Relaxed structures from a DFT study of Ru on Cu's site at the 1/2⟨110⟩ 60° dislocation in Cu (Fm-3m)

They can include metastable forms and reference structures, such as a clean host or a free molecule. Learned potentials proposed many of the starting structures, and made any amorphous part.

The defect in the dipole's cell (Cu629Ru), relaxed in PBEsol with the first 426 atoms held:
630
Lattice="38.3183 0 -0.6299 1.134 24.7042 0.6525 0 0 7.559" pbc="T T T"
Cu 18.339 0.992 -0.262
Cu 37.302 9.267 -0.253
Cu 22.832 0.849 -0.23
Cu 27.319 0.823 -0.156
Cu 19.851 2.97 -0.183
Cu 34.447 11.239 -0.177
Cu 31.819 0.883 -0.057
Cu 24.316 2.868 -0.147
Cu 28.772 2.868 -0.083
Cu 25.798 4.902 -0.086
Cu 21.376 4.965 -0.121
Cu 16.905 5.121 -0.135
Cu 22.924 6.986 -0.073
Cu 27.272 6.958 -0.053
Cu 31.613 7.018 -0.056
Cu 18.603 7.118 -0.092
Cu 35.933 7.139 -0.117
Cu 33.022 9.123 -0.106
Cu 30.176 11.139 -0.064
Cu 31.607 13.244 -0.091
Cu 33.232 2.956 -0.027
Cu 37.722 3.107 0.033
Cu 30.205 4.933 -0.049
Cu 34.618 5.036 -0.019
Cu 24.434 9.028 -0.037
Cu 28.729 9.04 -0.048
Cu 20.152 9.137 -0.045
Cu 25.911 11.092 -0.016
Cu 21.645 11.161 -0.004
Cu 23.115 13.19 0.03
Cu 27.36 13.18 -0.005
Cu 28.777 15.287 0.007
Cu 30.151 17.4 0.036
Cu 24.568 15.238 0.063
Cu 20.353 15.375 0.083
Cu 25.974 17.339 0.115
Cu 21.868 17.389 0.132
Cu 24.024 19.441 0.17
Cu 28.649 19.459 0.201
Cu 1.882 7.311 0.271
Cu 25.514 21.459 0.269
Cu 22.476 23.546 0.329
Cu 30.078 21.494 0.379
Cu 26.986 23.493 0.387
Cu 31.522 23.528 0.525
Cu 0.779 5.183 0.729
Cu 3.948 3.23 0.837
Cu 20.588 0.906 1.011
Cu 16.083 1.089 0.986
Cu 11.574 1.232 0.953
Cu 8.514 3.272 1.002
Cu 5.376 5.264 1.049
Cu 25.073 0.823 1.06
Cu 22.087 2.905 1.091
Cu 26.544 2.857 1.143
Cu 17.604 3.058 1.067
Cu 13.071 3.241 1.051
Cu 19.151 5.034 1.129
Cu 14.624 5.216 1.125
Cu 9.965 5.306 1.124
Cu 38.073 7.225 1.056
Cu 35.164 9.186 1.094
Cu 33.741 13.292 1.095
Cu 29.57 0.842 1.157
Cu 34.068 0.947 1.237
Cu 31.001 2.902 1.207
Cu 23.59 4.921 1.154
Cu 28.002 4.907 1.194
Cu 32.408 4.977 1.225
Cu 20.756 7.04 1.176
Cu 25.098 6.959 1.198
Cu 29.444 6.98 1.209
Cu 33.777 7.071 1.185
Cu 16.478 7.215 1.163
Cu 8.213 7.37 1.197
Cu 12.332 7.409 1.169
Cu 26.582 9.021 1.222
Cu 22.288 9.067 1.22
Cu 30.876 9.075 1.191
Cu 18.027 9.23 1.212
Cu 13.807 9.441 1.219
Cu 28.043 11.108 1.226
Cu 32.311 11.181 1.15
Cu 29.481 13.21 1.22
Cu 30.89 15.311 1.211
Cu 32.265 17.403 1.168
Cu 35.471 3.026 1.258
Cu 36.843 5.107 1.274
Cu 23.778 11.107 1.253
Cu 19.519 11.247 1.256
Cu 15.279 11.455 1.26
Cu 25.239 13.164 1.277
Cu 20.992 13.262 1.296
Cu 16.753 13.47 1.3
Cu 22.46 15.28 1.336
Cu 26.672 15.254 1.301
Cu 18.243 15.485 1.344
Cu 4.005 7.338 1.35
Cu 23.921 17.324 1.386
Cu 28.05 17.378 1.352
Cu 19.789 17.499 1.393
Cu 15.524 17.684 1.382
Cu 26.353 19.438 1.435
Cu 21.692 19.502 1.432
Cu 17.148 19.687 1.429
Cu 30.935 19.482 1.532
Cu 23.237 21.484 1.509
Cu 18.7 21.659 1.49
Cu 14.21 21.822 1.469
Cu 15.713 23.815 1.548
Cu 27.796 21.473 1.567
Cu 24.729 23.501 1.611
Cu 20.22 23.628 1.573
Cu 32.362 21.517 1.75
Cu 29.252 23.505 1.707
Cu 33.785 23.576 1.852
Cu 1.669 3.186 1.986
Cu 13.827 1.177 2.232
Cu 6.231 3.251 2.2
Cu 3.078 5.236 2.17
Cu 22.832 0.849 2.29
Cu 18.339 0.992 2.257
Cu 19.851 2.97 2.336
Cu 15.343 3.156 2.32
Cu 10.794 3.279 2.294
Cu 37.302 9.267 2.267
Cu 34.447 11.239 2.343
Cu 27.319 0.823 2.363
Cu 24.316 2.868 2.373
Cu 28.772 2.868 2.437
Cu 25.798 4.902 2.434
Cu 21.376 4.965 2.399
Cu 16.905 5.121 2.384
Cu 7.662 5.286 2.365
Cu 12.299 5.29 2.387
Cu 22.924 6.986 2.447
Cu 18.603 7.118 2.427
Cu 35.933 7.139 2.403
Cu 14.389 7.326 2.424
Cu 10.282 7.41 2.438
Cu 33.022 9.123 2.414
Cu 31.607 13.244 2.429
Cu 33.018 15.344 2.383
Cu 31.819 0.883 2.463
Cu 33.232 2.956 2.492
Cu 30.205 4.933 2.47
Cu 34.618 5.036 2.501
Cu 27.272 6.958 2.466
Cu 31.613 7.018 2.463
Cu 6.117 7.343 2.503
Cu 24.434 9.028 2.483
Cu 28.729 9.04 2.472
Cu 20.152 9.137 2.475
Cu 15.915 9.339 2.473
Cu 11.7 9.499 2.49
Cu 25.911 11.092 2.504
Cu 30.176 11.139 2.456
Cu 21.645 11.161 2.515
Cu 17.398 11.351 2.517
Cu 13.156 11.537 2.525
Cu 23.115 13.19 2.549
Cu 27.36 13.18 2.514
Cu 28.777 15.287 2.526
Cu 37.722 3.107 2.552
Cu 18.872 13.364 2.558
Cu 14.627 13.561 2.56
Cu 24.568 15.238 2.583
Cu 20.353 15.375 2.603
Cu 16.121 15.583 2.602
Cu 25.974 17.339 2.635
Cu 30.151 17.4 2.555
Cu 21.868 17.389 2.652
Cu 17.672 17.601 2.65
Cu 24.025 19.441 2.689
Cu 28.649 19.459 2.72
Cu 19.401 19.596 2.692
Cu 14.919 19.76 2.68
Cu 16.449 21.751 2.742
Cu 1.882 7.311 2.79
Cu 25.514 21.459 2.788
Cu 20.964 21.561 2.758
Cu 22.476 23.546 2.849
Cu 17.964 23.725 2.821
Cu 13.468 23.881 2.791
Cu 30.078 21.494 2.898
Cu 26.986 23.493 2.907
Cu 31.522 23.528 3.045
Cu 0.779 5.183 3.249
Cu 3.948 3.23 3.357
Cu 20.588 0.906 3.531
Cu 16.083 1.089 3.505
Cu 11.574 1.232 3.472
Cu 8.514 3.272 3.521
Cu 25.073 0.823 3.579
Cu 22.087 2.905 3.61
Cu 17.604 3.058 3.587
Cu 13.071 3.241 3.571
Cu 19.151 5.034 3.649
Cu 14.624 5.216 3.644
Cu 5.376 5.264 3.569
Cu 9.965 5.306 3.644
Cu 38.073 7.225 3.576
Cu 35.164 9.186 3.614
Cu 33.741 13.292 3.615
Cu 29.57 0.842 3.676
Cu 26.544 2.857 3.662
Cu 31.001 2.902 3.727
Cu 23.59 4.921 3.674
Cu 28.002 4.907 3.713
Cu 32.408 4.977 3.744
Cu 20.756 7.04 3.696
Cu 25.098 6.959 3.718
Cu 29.444 6.98 3.729
Cu 33.777 7.071 3.705
Cu 16.478 7.215 3.683
Cu 8.213 7.37 3.717
Cu 12.332 7.409 3.689
Cu 26.582 9.021 3.741
Cu 22.288 9.067 3.739
Cu 30.876 9.075 3.711
Cu 18.027 9.23 3.732
Cu 13.807 9.441 3.739
Cu 28.043 11.108 3.746
Cu 32.311 11.181 3.669
Cu 29.481 13.21 3.74
Cu 30.89 15.311 3.731
Cu 32.265 17.403 3.688
Cu 34.068 0.947 3.757
Cu 35.471 3.026 3.777
Cu 36.843 5.107 3.793
Cu 23.778 11.107 3.772
Cu 19.519 11.247 3.776
Cu 15.279 11.455 3.779
Cu 25.239 13.164 3.796
Cu 20.992 13.262 3.816
Cu 16.753 13.47 3.819
Cu 26.672 15.254 3.821
Cu 4.005 7.338 3.87
Cu 22.46 15.28 3.855
Cu 18.243 15.485 3.864
Cu 23.921 17.324 3.905
Cu 28.05 17.378 3.872
Cu 19.789 17.499 3.913
Cu 15.524 17.684 3.902
Cu 17.148 19.687 3.948
Cu 26.353 19.438 3.955
Cu 21.692 19.502 3.951
Cu 23.237 21.484 4.028
Cu 18.7 21.659 4.01
Cu 14.21 21.822 3.989
Cu 30.935 19.482 4.052
Cu 27.796 21.473 4.087
Cu 24.729 23.501 4.13
Cu 20.22 23.628 4.093
Cu 15.713 23.815 4.068
Cu 29.252 23.505 4.226
Cu 32.362 21.517 4.27
Cu 33.785 23.576 4.372
Cu 1.669 3.186 4.505
Cu 6.231 3.251 4.719
Cu 3.078 5.236 4.69
Cu 22.832 0.849 4.81
Cu 18.339 0.992 4.777
Cu 13.827 1.177 4.751
Cu 15.343 3.156 4.84
Cu 10.794 3.279 4.814
Cu 37.302 9.267 4.786
Cu 27.319 0.823 4.883
Cu 24.316 2.868 4.892
Cu 19.851 2.97 4.856
Cu 21.376 4.965 4.919
Cu 16.905 5.121 4.904
Cu 7.662 5.286 4.885
Cu 12.299 5.29 4.907
Cu 18.603 7.118 4.947
Cu 35.933 7.139 4.922
Cu 14.389 7.326 4.943
Cu 33.022 9.123 4.934
Cu 34.447 11.239 4.862
Cu 31.607 13.244 4.948
Cu 33.018 15.344 4.902
Cu 31.819 0.883 4.982
Cu 28.772 2.868 4.956
Cu 33.232 2.956 5.012
Cu 25.798 4.902 4.953
Cu 30.205 4.933 4.99
Cu 34.618 5.036 5.02
Cu 22.924 6.986 4.966
Cu 27.272 6.958 4.986
Cu 31.613 7.018 4.983
Cu 6.117 7.343 5.022
Cu 10.282 7.41 4.958
Cu 24.434 9.028 5.003
Cu 28.729 9.04 4.992
Cu 20.152 9.137 4.994
Cu 15.915 9.339 4.992
Cu 11.7 9.499 5.01
Cu 25.911 11.092 5.023
Cu 30.176 11.139 4.975
Cu 21.645 11.161 5.035
Cu 17.398 11.351 5.037
Cu 13.156 11.537 5.045
Cu 27.36 13.18 5.034
Cu 28.777 15.287 5.046
Cu 37.722 3.107 5.072
Cu 23.115 13.19 5.069
Cu 18.872 13.364 5.078
Cu 14.627 13.561 5.08
Cu 24.568 15.238 5.102
Cu 20.353 15.375 5.122
Cu 16.121 15.583 5.122
Cu 30.151 17.4 5.075
Cu 25.974 17.339 5.155
Cu 21.868 17.389 5.172
Cu 17.672 17.601 5.17
Cu 24.024 19.441 5.209
Cu 28.649 19.459 5.24
Cu 19.401 19.596 5.211
Cu 14.919 19.76 5.199
Cu 1.882 7.311 5.31
Cu 25.514 21.459 5.308
Cu 20.964 21.561 5.278
Cu 16.449 21.751 5.262
Cu 17.964 23.725 5.341
Cu 13.468 23.881 5.311
Cu 30.078 21.494 5.418
Cu 22.476 23.546 5.368
Cu 26.986 23.493 5.427
Cu 31.522 23.528 5.564
Cu 0.779 5.183 5.768
Cu 3.948 3.23 5.877
Cu 16.083 1.089 6.025
Cu 11.574 1.232 5.992
Cu 8.514 3.272 6.041
Cu 25.073 0.823 6.099
Cu 20.588 0.906 6.05
Cu 22.087 2.905 6.13
Cu 17.604 3.058 6.107
Cu 13.071 3.241 6.09
Cu 5.376 5.264 6.088
Cu 38.073 7.225 6.096
Cu 35.164 9.186 6.133
Cu 33.741 13.292 6.134
Cu 29.57 0.842 6.196
Cu 26.544 2.857 6.182
Cu 31.001 2.902 6.247
Cu 23.59 4.921 6.194
Cu 28.002 4.907 6.233
Cu 19.151 5.034 6.168
Cu 14.624 5.216 6.164
Cu 9.965 5.306 6.164
Cu 20.756 7.04 6.215
Cu 25.098 6.959 6.237
Cu 29.444 6.98 6.249
Cu 33.777 7.071 6.224
Cu 16.478 7.215 6.202
Cu 8.213 7.37 6.236
Cu 12.332 7.409 6.209
Cu 30.876 9.075 6.231
Cu 32.311 11.181 6.189
Cu 32.265 17.403 6.207
Cu 34.068 0.947 6.277
Cu 35.471 3.026 6.297
Cu 32.408 4.977 6.264
Cu 36.843 5.107 6.313
Cu 26.582 9.021 6.261
Cu 22.288 9.067 6.259
Cu 18.027 9.23 6.251
Cu 13.807 9.441 6.258
Cu 23.778 11.107 6.292
Cu 28.043 11.108 6.265
Cu 19.519 11.247 6.296
Cu 15.279 11.455 6.299
Cu 25.239 13.164 6.316
Cu 29.481 13.21 6.259
Cu 20.992 13.262 6.335
Cu 16.753 13.47 6.339
Cu 26.672 15.254 6.34
Cu 30.89 15.311 6.251
Cu 4.005 7.338 6.389
Cu 22.46 15.28 6.375
Cu 18.243 15.485 6.384
Cu 23.921 17.324 6.425
Cu 28.05 17.378 6.392
Cu 19.789 17.499 6.433
Cu 15.524 17.684 6.422
Cu 26.353 19.438 6.475
Cu 21.692 19.502 6.471
Cu 17.148 19.687 6.468
Cu 23.237 21.484 6.548
Cu 18.7 21.659 6.53
Cu 14.21 21.822 6.509
Cu 30.935 19.482 6.572
Cu 27.796 21.473 6.606
Cu 24.729 23.501 6.65
Cu 20.22 23.628 6.614
Cu 15.713 23.815 6.588
Cu 29.252 23.505 6.746
Cu 32.362 21.517 6.789
Cu 33.785 23.576 6.892
Cu 1.669 3.186 7.025
Cu 6.231 3.251 7.239
Cu 3.078 5.236 7.209
Cu 13.827 1.177 7.271
Cu 10.794 3.279 7.334
Cu 15.343 3.156 7.359
Cu 7.662 5.286 7.405
Cu 12.299 5.29 7.426
Cu 33.018 15.344 7.422
Cu 6.117 7.343 7.542
Cu 14.389 7.326 7.463
Cu 10.282 7.41 7.478
Cu 15.915 9.339 7.512
Cu 11.7 9.499 7.53
Cu 17.398 11.351 7.556
Cu 13.156 11.537 7.565
Cu 18.872 13.364 7.599
Cu 14.627 13.561 7.599
Cu 16.121 15.583 7.641
Cu 17.672 17.601 7.689
Cu 19.401 19.596 7.732
Cu 14.919 19.76 7.72
Cu 20.964 21.561 7.798
Cu 16.449 21.751 7.781
Cu 13.468 23.881 7.83
Cu 17.964 23.725 7.86
Cu 36.32 1.028 0.006
Cu 33.238 19.515 0.436
Cu 34.637 21.572 0.59
Cu 36.043 23.651 0.635
Cu 2.518 1.18 0.717
Cu 37.771 19.652 0.664
Cu 39.145 21.734 0.675
Cu 36.515 17.537 0.843
Cu 7.054 1.239 0.868
Cu 38.009 13.445 0.907
Cu 36.582 11.314 0.997
Cu 35.154 15.407 1.002
Cu 9.596 9.493 1.25
Cu 5.38 9.432 1.328
Cu 6.792 11.533 1.327
Cu 11.032 11.574 1.277
Cu 8.231 13.637 1.327
Cu 12.497 13.624 1.303
Cu 5.411 15.649 1.347
Cu 9.698 15.72 1.336
Cu 13.988 15.658 1.338
Cu 6.866 17.767 1.336
Cu 3.872 19.795 1.324
Cu 2.232 23.813 1.325
Cu 2.534 11.459 1.441
Cu 3.965 13.562 1.392
Cu 1.104 15.569 1.443
Cu 2.475 17.685 1.351
Cu 11.191 17.778 1.361
Cu 8.297 19.84 1.367
Cu 12.705 19.812 1.406
Cu 5.296 21.855 1.354
Cu 9.755 21.883 1.423
Cu 6.732 23.906 1.414
Cu 1.119 9.351 1.523
Cu 11.227 23.914 1.506
Cu 0.259 1.11 1.929
Cu 35.525 19.576 1.856
Cu 36.897 21.654 1.903
Cu 38.298 23.736 1.925
Cu 38.655 17.619 2.028
Cu 4.785 1.22 2.053
Cu 9.32 1.25 2.181
Cu 38.715 11.394 2.161
Cu 37.286 15.492 2.155
Cu 34.389 17.446 2.241
Cu 35.876 13.362 2.262
Cu 36.32 1.027 2.526
Cu 7.491 9.459 2.541
Cu 4.666 11.499 2.633
Cu 8.912 11.564 2.557
Cu 6.101 13.599 2.611
Cu 10.363 13.648 2.57
Cu 7.55 15.706 2.602
Cu 11.846 15.705 2.594
Ru 4.671 17.733 2.608
Cu 13.361 17.744 2.632
Cu 9.022 17.785 2.612
Cu 1.67 19.723 2.579
Cu 6.103 19.837 2.611
Cu 10.5 19.838 2.649
Cu 3.062 21.807 2.588
Cu 7.531 21.885 2.65
Cu 4.482 23.875 2.623
Cu 3.255 9.404 2.668
Cu 1.825 13.512 2.715
Cu 3.242 15.611 2.65
Cu 11.982 21.867 2.711
Cu 8.987 23.923 2.726
Cu 33.237 19.514 2.956
Cu 34.637 21.572 3.109
Cu 2.518 1.18 3.239
Cu 37.77 19.652 3.182
Cu 39.145 21.735 3.193
Cu 36.043 23.651 3.155
Cu 7.054 1.239 3.388
Cu 38.01 13.446 3.427
Cu 36.516 17.537 3.361
Cu 36.582 11.313 3.517
Cu 35.154 15.407 3.524
Cu 9.596 9.492 3.77
Cu 6.792 11.533 3.846
Cu 11.032 11.574 3.796
Cu 8.231 13.637 3.844
Cu 12.496 13.624 3.823
Cu 2.232 23.814 3.845
Cu 5.38 9.432 3.85
Cu 3.964 13.562 3.915
Cu 5.408 15.651 3.888
Cu 9.698 15.72 3.853
Cu 13.988 15.658 3.858
Cu 2.479 17.685 3.895
Cu 6.867 17.767 3.879
Cu 11.191 17.778 3.881
Cu 3.872 19.797 3.864
Cu 8.297 19.841 3.89
Cu 12.705 19.812 3.927
Cu 5.297 21.856 3.877
Cu 9.755 21.885 3.943
Cu 6.733 23.906 3.934
Cu 1.119 9.35 4.044
Cu 2.533 11.459 3.962
Cu 1.105 15.569 3.966
Cu 11.227 23.915 4.026
Cu 0.258 1.112 4.447
Cu 35.526 19.575 4.374
Cu 36.896 21.655 4.422
Cu 38.299 23.735 4.445
Cu 4.785 1.219 4.572
Cu 38.653 17.621 4.552
Cu 9.317 1.247 4.701
Cu 38.717 11.398 4.68
Cu 37.288 15.493 4.676
Cu 35.877 13.362 4.781
Cu 34.386 17.446 4.758
Cu 36.321 1.027 5.046
Cu 7.492 9.458 5.059
Cu 8.912 11.565 5.075
Cu 6.102 13.598 5.134
Cu 10.364 13.647 5.089
Cu 7.554 15.701 5.123
Cu 11.844 15.705 5.113
Cu 4.67 17.731 5.147
Cu 9.024 17.784 5.135
Cu 1.665 19.726 5.101
Cu 6.085 19.813 5.13
Cu 3.06 21.808 5.111
Cu 4.482 23.871 5.143
Cu 3.256 9.405 5.189
Cu 4.666 11.502 5.155
Cu 1.829 13.52 5.234
Cu 3.255 15.632 5.171
Cu 13.363 17.744 5.151
Cu 10.496 19.837 5.17
Cu 7.522 21.874 5.169
Cu 11.981 21.867 5.23
Cu 8.98 23.918 5.246
Cu 33.241 19.514 5.476
Cu 34.637 21.572 5.629
Cu 37.765 19.654 5.702
Cu 39.141 21.737 5.714
Cu 36.043 23.652 5.675
Cu 2.518 1.179 5.757
Cu 7.054 1.239 5.908
Cu 38.011 13.446 5.946
Cu 36.508 17.538 5.88
Cu 36.582 11.313 6.036
Cu 35.154 15.407 6.043
Cu 9.595 9.494 6.29
Cu 11.033 11.573 6.316
Cu 12.497 13.623 6.342
Cu 5.38 9.432 6.369
Cu 6.794 11.528 6.366
Cu 3.966 13.572 6.433
Cu 8.234 13.634 6.364
Cu 5.406 15.668 6.397
Cu 9.7 15.718 6.374
Cu 13.987 15.659 6.378
Cu 2.496 17.686 6.403
Cu 6.846 17.764 6.387
Cu 11.197 17.778 6.401
Cu 3.877 19.779 6.373
Cu 8.287 19.834 6.409
Cu 12.705 19.812 6.446
Cu 5.293 21.846 6.396
Cu 2.229 23.819 6.364
Cu 2.533 11.462 6.481
Cu 1.111 15.573 6.484
Cu 9.752 21.882 6.462
Cu 6.732 23.904 6.453
Cu 11.226 23.913 6.546
Cu 1.119 9.351 6.562
Cu 35.527 19.576 6.896
Cu 36.896 21.655 6.943
Cu 0.258 1.112 6.969
Cu 38.299 23.735 6.966
Cu 4.784 1.219 7.092
Cu 38.649 17.62 7.063
Cu 9.317 1.247 7.22
Cu 38.717 11.397 7.2
Cu 37.288 15.493 7.193
Cu 35.876 13.362 7.3
Cu 34.387 17.447 7.281
Cu 7.492 9.457 7.581
Cu 8.911 11.566 7.596
Cu 6.103 13.598 7.647
Cu 10.364 13.647 7.61
Cu 7.556 15.7 7.638
Cu 11.844 15.705 7.634
Cu 4.669 17.73 7.63
Cu 9.024 17.783 7.647
Cu 1.665 19.724 7.616
Cu 6.083 19.812 7.649
Cu 3.06 21.808 7.624
Cu 3.255 9.405 7.708
Cu 4.666 11.503 7.671
Cu 3.255 15.632 7.69
Cu 13.362 17.744 7.673
Cu 10.496 19.837 7.686
Cu 7.522 21.874 7.689
Cu 11.981 21.866 7.75
Cu 4.482 23.871 7.661
Cu 1.829 13.52 7.755
Cu 8.981 23.917 7.765

The defect in the perfect supercell (Cu242Ru), relaxed in PBEsol with the first 39 atoms held:
243
Lattice="19.6389 0 1.2598 10.9105 18.5157 1.2598 0 0 7.559" pbc="T T T"
Cu 6.546 6.172 1.26
Cu 8.001 8.229 1.26
Cu 7.274 4.115 2.52
Cu 8.728 6.172 2.52
Cu 5.819 8.229 2.52
Cu 10.183 8.229 2.52
Cu 16.002 10.287 2.52
Cu 20.366 10.287 2.52
Cu 17.457 12.344 2.52
Cu 18.912 14.401 2.52
Cu 6.546 6.172 3.78
Cu 8.001 8.229 3.78
Cu 18.184 10.287 3.78
Cu 22.548 10.287 3.78
Cu 19.639 12.344 3.78
Cu 7.274 4.115 5.039
Cu 8.728 6.172 5.039
Cu 5.819 8.229 5.039
Cu 10.183 8.229 5.039
Cu 16.002 10.287 5.039
Cu 20.366 10.287 5.039
Cu 17.457 12.344 5.039
Cu 18.912 14.401 5.039
Cu 6.546 6.172 6.299
Cu 8.001 8.229 6.299
Cu 18.184 10.287 6.299
Cu 22.548 10.287 6.299
Cu 19.639 12.344 6.299
Cu 7.274 4.115 7.559
Cu 8.728 6.172 7.559
Cu 5.819 8.229 7.559
Cu 10.183 8.229 7.559
Cu 16.002 10.287 7.559
Cu 20.366 10.287 7.559
Cu 17.457 12.344 7.559
Cu 18.912 14.401 7.559
Cu 18.184 10.287 8.819
Cu 22.548 10.287 8.819
Cu 19.639 12.344 8.819
Cu 0.023 0 0.011
Cu 2.192 0 1.262
Cu 6.549 0 1.259
Cu 10.907 0 1.26
Cu 15.248 0 1.271
Cu 3.641 2.058 1.26
Cu 8.002 2.057 1.26
Cu 12.365 2.057 1.259
Cu 16.721 2.08 1.272
Cu 5.093 4.115 1.26
Cu 9.456 4.114 1.26
Cu 13.819 4.114 1.259
Cu 10.91 6.172 1.26
Cu 15.273 6.175 1.26
Cu 12.365 8.229 1.26
Cu 9.456 10.285 1.26
Cu 13.82 10.287 1.26
Cu 10.912 12.34 1.26
Cu 12.366 14.401 1.26
Cu 0.007 -0.002 2.519
Cu 4.374 0 2.519
Cu 8.726 0 2.519
Cu 13.081 0 2.524
Cu 17.457 0 2.538
Cu 1.455 2.055 2.519
Cu 5.821 2.057 2.52
Cu 10.185 2.057 2.519
Cu 14.54 2.061 2.522
Cu 18.912 2.056 2.521
Cu 2.91 4.114 2.519
Cu 11.636 4.115 2.519
Cu 15.998 4.122 2.524
Cu 20.365 4.113 2.519
Cu 4.364 6.172 2.52
Cu 13.091 6.171 2.519
Cu 17.455 6.175 2.521
Cu 21.82 6.171 2.52
Cu 14.546 8.232 2.52
Cu 18.911 8.23 2.52
Cu 23.275 8.228 2.52
Cu 7.274 10.286 2.52
Cu 11.639 10.283 2.52
Cu 24.73 10.285 2.521
Cu 8.729 12.341 2.521
Cu 13.093 12.345 2.519
Cu 21.82 12.344 2.52
Cu 26.185 12.34 2.521
Cu 10.188 14.394 2.524
Cu 14.549 14.401 2.52
Cu 23.273 14.401 2.521
Cu 27.638 14.393 2.522
Cu 29.1 16.434 2.531
Cu 11.644 16.456 2.522
Cu 16.003 16.459 2.52
Cu 20.363 16.459 2.522
Cu 24.724 16.456 2.521
Cu 2.194 0 3.775
Cu 6.549 0 3.78
Cu 10.901 0 3.78
Cu 15.268 0.002 3.78
Cu 3.639 2.058 3.778
Cu 8.004 2.058 3.778
Cu 12.362 2.058 3.78
Cu 16.726 2.061 3.78
Cu 5.093 4.114 3.779
Cu 9.455 4.115 3.779
Cu 13.816 4.117 3.779
Cu 18.182 4.114 3.78
Cu 10.909 6.171 3.78
Cu 15.271 6.179 3.779
Cu 19.639 6.173 3.78
Cu 12.366 8.227 3.78
Cu 16.729 8.232 3.78
Cu 21.094 8.23 3.78
Cu 9.456 10.284 3.78
Cu 13.819 10.289 3.78
Cu 10.914 12.337 3.78
Cu 15.276 12.345 3.779
Cu 24.004 12.345 3.78
Cu 12.369 14.399 3.78
Cu 16.731 14.4 3.78
Cu 21.092 14.402 3.78
Cu 25.458 14.403 3.78
Cu 13.823 16.458 3.779
Cu 18.181 16.458 3.781
Cu 22.547 16.458 3.781
Cu 26.913 16.46 3.782
Cu 0.026 0.001 5.028
Cu 4.368 0 5.04
Cu 8.726 0 5.041
Cu 13.082 0 5.037
Cu 17.457 0 5.021
Cu 1.462 2.06 5.038
Cu 5.822 2.057 5.037
Cu 10.183 2.057 5.039
Cu 14.541 2.06 5.037
Cu 18.912 2.055 5.037
Cu 2.913 4.115 5.039
Cu 11.636 4.115 5.04
Cu 15.997 4.122 5.035
Cu 20.366 4.112 5.039
Cu 4.365 6.172 5.039
Cu 13.092 6.171 5.04
Cu 17.456 6.175 5.038
Cu 21.82 6.17 5.039
Cu 14.546 8.233 5.04
Cu 18.911 8.23 5.04
Cu 23.274 8.227 5.04
Cu 7.274 10.286 5.039
Cu 11.639 10.284 5.039
Cu 24.729 10.285 5.039
Cu 8.73 12.341 5.038
Cu 13.094 12.345 5.04
Cu 21.821 12.344 5.04
Cu 26.185 12.343 5.039
Cu 10.187 14.394 5.035
Cu 14.549 14.401 5.04
Cu 23.275 14.402 5.04
Cu 27.642 14.402 5.039
Cu 11.645 16.455 5.037
Cu 16.001 16.459 5.04
Cu 20.364 16.459 5.039
Cu 24.73 16.46 5.04
Cu 29.098 16.455 5.039
Cu 2.19 0.001 6.3
Cu 6.547 0 6.3
Cu 10.907 0 6.299
Cu 15.252 0.001 6.288
Cu 3.644 2.059 6.299
Cu 8.001 2.057 6.299
Cu 12.364 2.056 6.299
Cu 16.724 2.082 6.288
Cu 5.093 4.115 6.3
Cu 9.456 4.114 6.298
Cu 13.819 4.115 6.299
Cu 18.186 4.123 6.297
Cu 10.91 6.172 6.3
Cu 15.273 6.176 6.299
Cu 19.639 6.176 6.298
Cu 12.365 8.229 6.299
Cu 16.729 8.231 6.299
Cu 21.094 8.231 6.298
Cu 9.456 10.284 6.298
Cu 13.82 10.287 6.299
Cu 10.913 12.341 6.299
Cu 15.275 12.344 6.299
Cu 24.004 12.345 6.299
Cu 12.366 14.402 6.3
Cu 16.73 14.402 6.299
Cu 21.093 14.401 6.3
Cu 25.459 14.402 6.3
Cu 13.821 16.459 6.301
Cu 18.183 16.459 6.299
Cu 22.545 16.458 6.299
Cu 26.913 16.459 6.298
Cu 29.103 16.436 7.547
Cu 4.368 0 7.559
Cu 8.728 0 7.558
Cu 13.085 -0.001 7.559
Ru 17.456 0 7.558
Cu 1.462 2.061 7.56
Cu 5.823 2.057 7.56
Cu 10.182 2.058 7.559
Cu 14.546 2.058 7.559
Cu 18.927 2.079 7.56
Cu 2.911 4.116 7.559
Cu 11.637 4.114 7.559
Cu 16 4.123 7.558
Cu 20.372 4.123 7.558
Cu 4.364 6.172 7.559
Cu 13.092 6.173 7.559
Cu 17.456 6.178 7.559
Cu 21.824 6.177 7.559
Cu 14.547 8.231 7.559
Cu 18.912 8.231 7.559
Cu 23.277 8.232 7.559
Cu 7.274 10.285 7.559
Cu 11.638 10.285 7.559
Cu 24.732 10.287 7.559
Cu 8.729 12.338 7.559
Cu 13.094 12.344 7.559
Cu 21.821 12.344 7.559
Cu 26.186 12.342 7.559
Cu 10.186 14.393 7.56
Cu 14.548 14.402 7.559
Cu 23.275 14.4 7.559
Cu 27.64 14.394 7.558
Cu 11.639 16.457 7.559
Cu 16.004 16.458 7.56
Cu 20.363 16.459 7.558
Cu 24.723 16.455 7.559
Cu 18.184 4.122 8.82
Cu 19.638 6.174 8.819
Cu 16.729 8.232 8.82
Cu 21.093 8.23 8.819
Cu 15.275 12.344 8.819
Cu 24.001 12.34 8.819
Cu 16.73 14.402 8.82
Cu 21.092 14.402 8.819
Cu 25.452 14.393 8.82
Cu 26.898 16.436 8.818
Cu 13.821 16.46 8.819
Cu 18.185 16.459 8.819
Cu 22.542 16.457 8.82
